Relaxed crystal structures

FeCr3Te6 (P-31c), relaxed in r2SCAN:
{"group": "P-31c", "cell": {"a": 6.94, "c": 12.051}, "sites": [["Cr", "2b", 0, 0, 0], ["Fe", "2c", "1/3", "2/3", 0.25], ["Cr", "4f", "1/3", "2/3", 0.0002], ["Te", "12i", 0.0012, 0.3326, 0.623]]}

MgCr3Te6 (P-31m), relaxed in r2SCAN:
{"group": "P-31m", "cell": {"a": 6.892, "c": 6.195}, "sites": [["Mg", "1a", 0, 0, 0], ["Cr", "2c", "1/3", "2/3", 0], ["Cr", "1b", 0, 0, 0.5], ["Te", "6k", 0.3513, 0, 0.2583]]}

CoCr3Te6 (P-31m), relaxed in r2SCAN:
{"group": "P-31m", "cell": {"a": 6.887, "c": 5.989}, "sites": [["Co", "1a", 0, 0, 0], ["Cr", "2c", "1/3", "2/3", 0], ["Cr", "1b", 0, 0, 0.5], ["Te", "6k", 0.3277, 0, 0.2386]]}

FeCr2TiTe6 (P-31m), relaxed in r2SCAN:
{"group": "P-31m", "cell": {"a": 6.898, "c": 6.09}, "sites": [["Ti", "1a", 0, 0, 0], ["Cr", "2c", "1/3", "2/3", 0], ["Fe", "1b", 0, 0, 0.5], ["Te", "6k", 0.3405, 0, 0.253]]}

CoCr4Te8 (P-3m1), relaxed in r2SCANh:
{"group": "P-3m1", "cell": {"a": 7.927, "c": 6.043}, "sites": [["Co", "1a", 0, 0, 0], ["Cr", "3e", 0.5, 0, 0], ["Cr", "1b", 0, 0, 0.5], ["Te", "6i", 0.1631, 0.8369, 0.2367], ["Te", "2d", "1/3", "2/3", 0.7534]]}

CuCoCr3Te6 (P312), relaxed in r2SCAN:
{"group": "P312", "cell": {"a": 6.997, "c": 5.94}, "sites": [["Co", "1a", 0, 0, 0], ["Cr", "1b", 0, 0, 0.5], ["Cr", "1c", "1/3", "2/3", 0], ["Cr", "1e", "2/3", "1/3", 0], ["Cu", "1d", "1/3", "2/3", 0.5], ["Te", "6l", 0.3311, 0.0019, 0.2422]]}

Cr3TiTe6 (P-31m), relaxed in SCAN:
{"group": "P-31m", "cell": {"a": 6.805, "c": 6.381}, "sites": [["Ti", "1a", 0, 0, 0], ["Cr", "2c", "1/3", "2/3", 0], ["Cr", "1b", 0, 0, 0.5], ["Te", "6k", 0.3383, 0, 0.248]]}

CoMnCr2Te6 (P-31m), relaxed in r2SCAN:
{"group": "P-31m", "cell": {"a": 6.935, "c": 6.074}, "sites": [["Co", "1a", 0, 0, 0], ["Cr", "2c", "1/3", "2/3", 0], ["Mn", "1b", 0, 0, 0.5], ["Te", "6k", 0.3258, 0, 0.231]]}

MnScCr2Te6 (P-31m), relaxed in r2SCANh:
{"group": "P-31m", "cell": {"a": 6.86, "c": 6.588}, "sites": [["Sc", "1a", 0, 0, 0], ["Cr", "2c", "1/3", "2/3", 0], ["Mn", "1b", 0, 0, 0.5], ["Te", "6k", 0.3488, 0, 0.2473]]}

Ni2Cr3Te6 (P-31m), relaxed in r2SCANh:
{"group": "P-31m", "cell": {"a": 6.96, "c": 5.994}, "sites": [["Cr", "1a", 0, 0, 0], ["Cr", "2c", "1/3", "2/3", 0], ["Ni", "2d", "1/3", "2/3", 0.5], ["Te", "6k", 0.3324, 0, 0.2537]]}

CoCr3Te6 (P-31c), relaxed in r2SCAN:
{"group": "P-31c", "cell": {"a": 6.906, "c": 11.775}, "sites": [["Cr", "2a", 0, 0, 0.25], ["Co", "2c", "1/3", "2/3", 0.25], ["Cr", "4f", "1/3", "2/3", -0.011], ["Te", "12i", -0.0152, 0.3311, 0.6277]]}
